Relaxed surfaces of WSc6O12 (R-3)

Miller indices refer to the conventional cell with roughly a = 5.3 Å, c = 27.0 Å. A slab's termination, or an adsorbate's site, needn't be the most stable one. Unless it was free, the lattice is the bulk crystal's, which may come from another functional.

A (0001) slab (24 O, 12 Sc and 2 W atoms), relaxed in r2SCAN:
38
Lattice="5.29 0 0 -2.645 4.5813 0 0 0 32.0319" pbc="T T F"
O 3.372 0.018 8.209
O 0.975 1.652 8.209
O 3.589 2.911 8.209
Sc 0 0 8.514
Sc 0 3.054 9.202
Sc 2.645 1.527 9.277
O -0.736 1.33 10.364
O 1.861 3.279 10.364
O -1.125 4.554 10.364
W 0 0 11.552
O 3.693 0.083 12.617
O 0.87 1.342 12.617
O 3.372 3.157 12.617
Sc 0 3.054 13.409
Sc 2.645 1.527 13.884
O -0.838 1.723 14.856
O 1.572 2.994 14.856
O -0.734 4.446 14.856
Sc 0 0 15.628
Sc 0 3.054 16.404
O 3.718 0.06 17.176
O 0.838 1.331 17.176
O 3.379 3.19 17.176
Sc 2.645 1.527 18.148
Sc 0 0 18.623
O -0.87 1.712 19.415
O 1.597 2.971 19.415
O -0.727 4.479 19.415
W 0 3.054 20.48
O 0.736 1.724 21.668
O -1.52 3.082 21.668
O 0.784 4.357 21.668
Sc 0 0 22.83
Sc 2.645 1.527 22.755
Sc 0 3.054 23.518
O 1.701 0.143 23.823
O 4.315 1.402 23.823
O 1.918 3.036 23.823

A (10-14) slab (36 O, 18 Sc and 3 W atoms), relaxed in r2SCAN:
57
Lattice="5.29 0 0 0 10.8361 0 0 0 26.5328" pbc="T T F"
O 3.831 8.778 7.301
O 3.614 3.244 7.603
Sc 0.045 7.88 8.079
O 1.29 4.201 8.838
O 0.794 9.641 8.834
O 1.937 1.547 8.948
O 1.782 7.193 8.881
Sc 2.781 9.027 8.863
W 2.784 3.17 9.092
Sc 0.142 0.686 9.299
O 4.288 7.708 9.792
O 3.531 4.8 10.015
O 4.421 2.383 10.135
O 3.8 10.385 10.077
Sc 0.132 4.281 10.442
Sc 2.664 6.573 10.527
Sc 0.043 9.037 10.936
O 0.792 0.252 11.192
O 1.564 3.08 11.37
O 1.978 8.527 11.391
O 0.893 5.865 11.583
Sc 2.703 10.559 11.769
Sc 0.022 1.888 12.145
O 3.743 6.529 12.533
O 4.572 3.978 12.607
O 4.258 9.338 12.647
O 3.451 1.336 12.801
Sc 2.605 3.276 13.084
W 0 5.671 13.266
Sc 2.685 8.066 13.449
O 1.839 10.006 13.731
O 1.032 2.004 13.886
O 0.718 7.364 13.926
O 1.547 4.813 14
Sc 5.268 9.454 14.388
Sc 2.587 0.783 14.764
O 4.397 5.477 14.95
O 3.312 2.815 15.141
O 3.726 8.262 15.163
O 4.498 0.253 15.34
Sc 5.247 2.305 15.597
Sc 2.626 4.769 16.005
Sc 5.158 7.061 16.091
O 0.869 8.959 16.398
O 1.49 0.956 16.456
O 1.759 6.542 16.518
O 1.002 3.634 16.741
Sc 5.148 10.656 17.234
W 2.506 8.172 17.441
O 3.353 9.795 17.585
O 4.496 1.701 17.699
Sc 2.509 2.315 17.67
O 3.508 4.149 17.652
O 4 7.141 17.695
Sc 5.245 3.462 18.454
O 1.676 8.098 18.93
O 1.459 2.564 19.232

A (01-15) slab (36 O, 18 Sc and 3 W atoms), relaxed in r2SCAN:
57
Lattice="5.29 0 0 2.645 11.7647 0 0 0 25.2559" pbc="T T F"
O 3.441 2.589 7.578
O 4.467 5.324 7.902
Sc 5.093 3.388 7.971
Sc 2.749 6.108 8.332
O 3.535 8.035 8.359
O 4.021 10.775 8.479
O 0.721 1.552 8.739
O 1.563 4.46 8.829
Sc 5.142 9.032 8.845
O 6.333 7.328 9.133
Sc 2.625 2.682 9.318
O 6.95 10.076 9.306
W 2.741 11.691 9.376
O 3.683 0.753 9.786
Sc 5.32 5.632 9.808
O 4.452 3.574 9.952
Sc 2.567 8.378 10.137
O 3.354 6.305 10.301
O 4.534 8.919 10.827
O 3.407 11.566 11.036
O 1.882 2.359 11.388
Sc 2.742 0.474 11.584
Sc 5.309 3.114 11.748
O 6.092 5.141 11.698
O 6.839 7.883 11.934
Sc 2.609 5.985 12.113
O 6.205 10.46 12.349
O 4.262 1.49 12.524
W 5.29 8.791 12.628
O 3.673 4.329 12.732
O 4.375 7.123 12.907
Sc 2.681 11.598 13.142
O 3.741 9.7 13.322
Sc 2.627 2.704 13.507
O 1.843 0.677 13.558
Sc 5.193 5.344 13.672
O 6.053 3.459 13.868
O 1.883 6.017 14.22
O 6.046 8.663 14.428
O 7.226 11.277 14.955
Sc 2.723 9.205 15.119
O 3.483 2.244 15.304
Sc 2.615 0.186 15.448
O 4.253 5.065 15.47
Sc 5.31 3.136 15.938
W 2.549 5.892 15.88
O 3.63 7.507 15.95
O 4.247 10.255 16.123
O 1.082 1.358 16.427
Sc 5.438 8.551 16.411
O 1.924 4.266 16.517
O 6.559 6.808 16.777
O 7.045 9.547 16.897
Sc 7.832 11.475 16.924
Sc 2.842 2.43 17.285
O 3.468 0.494 17.354
O 4.494 3.229 17.678

A (1 1 -2 12) slab (84 O, 42 Sc and 7 W atoms), relaxed in r2SCAN with the first 48 atoms held:
133
Lattice="9.1626 0 0 3.0542 13.858 0 0 0 26.9215" pbc="T T F"
W 1.527 1.464 11.216
Sc 3.054 5.014 11.317
O 4.525 6.45 11.343
O 4.476 13.407 11.413
O 7.835 6.261 11.503
Sc 4.581 8.642 11.51
Sc 6.108 12.107 11.511
O 7.839 13.277 11.523
O 1.384 6.186 11.566
O 10.591 13.138 11.64
O 9.261 1.629 12.501
O 2.851 1.49 12.619
Sc 4.581 2.66 12.63
Sc 6.108 6.126 12.631
O 2.855 8.506 12.638
O 9.305 8.581 12.575
O 6.214 1.36 12.728
O 6.165 8.318 12.798
Sc 7.635 9.754 12.825
W 9.163 13.303 12.925
Sc 7.635 2.994 13.025
O 9.106 4.43 13.051
O 9.057 11.388 13.121
O 3.254 4.242 13.211
Sc 9.163 6.622 13.218
Sc 10.69 10.088 13.22
O 3.258 11.258 13.231
O 5.966 4.167 13.275
O 6.01 11.119 13.349
O 7.734 13.468 14.209
Sc 9.163 0.641 14.338
Sc 1.527 4.106 14.34
O 7.436 6.487 14.347
O 4.724 6.562 14.283
O 10.486 13.329 14.327
O 4.686 13.199 14.437
O 1.584 6.298 14.506
Sc 3.054 7.734 14.533
W 4.581 11.284 14.633
Sc 3.054 0.975 14.733
O 4.525 2.411 14.76
O 4.476 9.368 14.829
O 7.835 2.222 14.919
Sc 4.581 4.603 14.926
Sc 6.108 8.069 14.928
O 7.839 9.238 14.939
O 1.384 2.147 14.983
O 10.591 9.099 15.057
O 9.64 6.877 6.9
O 1.538 4.052 7.207
O 8.818 0.271 7.515
O 3.072 6.683 7.453
Sc 9.286 8.839 7.556
Sc 9.543 2.045 7.74
O 2.182 1.385 7.779
W 1.547 5.729 7.834
O 4.627 10.96 7.876
O 4.91 3.237 8.072
O 7.859 10.087 8.052
O 10.566 10.134 8.068
O 7.726 3.226 8.201
Sc 4.483 13.027 8.242
Sc 3.157 3.014 8.914
Sc 3.119 10.248 8.994
O 6.189 5.392 9.138
Sc 4.413 6.696 9.118
Sc 6.176 10.322 9.055
O 9.202 12.675 9.071
Sc 7.739 0.05 9.246
O 9.358 5.604 9.151
W 6.314 3.421 9.274
O 2.854 5.161 9.284
O 2.961 12.323 9.37
O 6.202 12.514 9.353
O 6.192 1.47 9.544
O 5.929 8.163 9.481
O 9.161 8.274 9.496
Sc 4.664 0.043 9.608
Sc 9.156 10.785 9.639
Sc 7.568 6.931 9.67
O 9.438 1.355 9.772
O 3.225 8.285 9.812
O 3.055 1.304 10.097
O 4.53 3.506 10.647
O 4.63 10.564 10.718
O 1.63 3.361 10.797
O 7.4 3.548 10.874
O 10.818 10.343 10.898
O 7.425 10.537 10.857
Sc 9.155 4.645 10.987
Sc 10.651 8.136 10.95
Sc 3.006 11.973 11.362
O 3.179 11.445 15.887
O 2.885 4.415 16.025
O 9.324 4.522 15.981
O 5.959 11.316 15.959
Sc 7.689 12.535 16.049
Sc 6.144 2.119 16.125
O 6.117 4.266 16.191
O 9.277 11.273 16.263
Sc 7.643 5.665 16.363
W 9.165 9.11 16.35
O 9.152 0.375 16.464
Sc 10.739 12.912 16.485
O 3.28 0.2 16.648
O 9.102 7.334 16.577
O 5.977 0.128 16.717
Sc 9.145 2.565 16.701
Sc 1.548 5.883 16.82
O 3.144 7.304 16.762
O 6.123 7.277 16.81
O 7.417 2.461 17.682
O 4.672 9.321 17.706
O 10.452 9.474 17.714
O 7.873 9.572 17.657
Sc 3.133 10.601 17.772
O 1.497 2.211 17.892
Sc 2.943 3.574 17.941
W 4.602 7.181 17.919
Sc 6.047 10.729 17.94
Sc 1.651 0.153 17.972
O 4.757 2.501 17.991
O 7.612 5.329 18.24
O 4.647 5.38 18.171
Sc 6.288 4.004 18.32
O 4.536 11.914 18.347
O 10.882 12.071 18.334
O 7.609 12.173 18.253
Sc 4.518 0.523 18.362
Sc 9.23 11.065 18.392
O 1.91 5.094 18.468
O 2.961 0.433 19.364
O 4.515 7.626 19.579
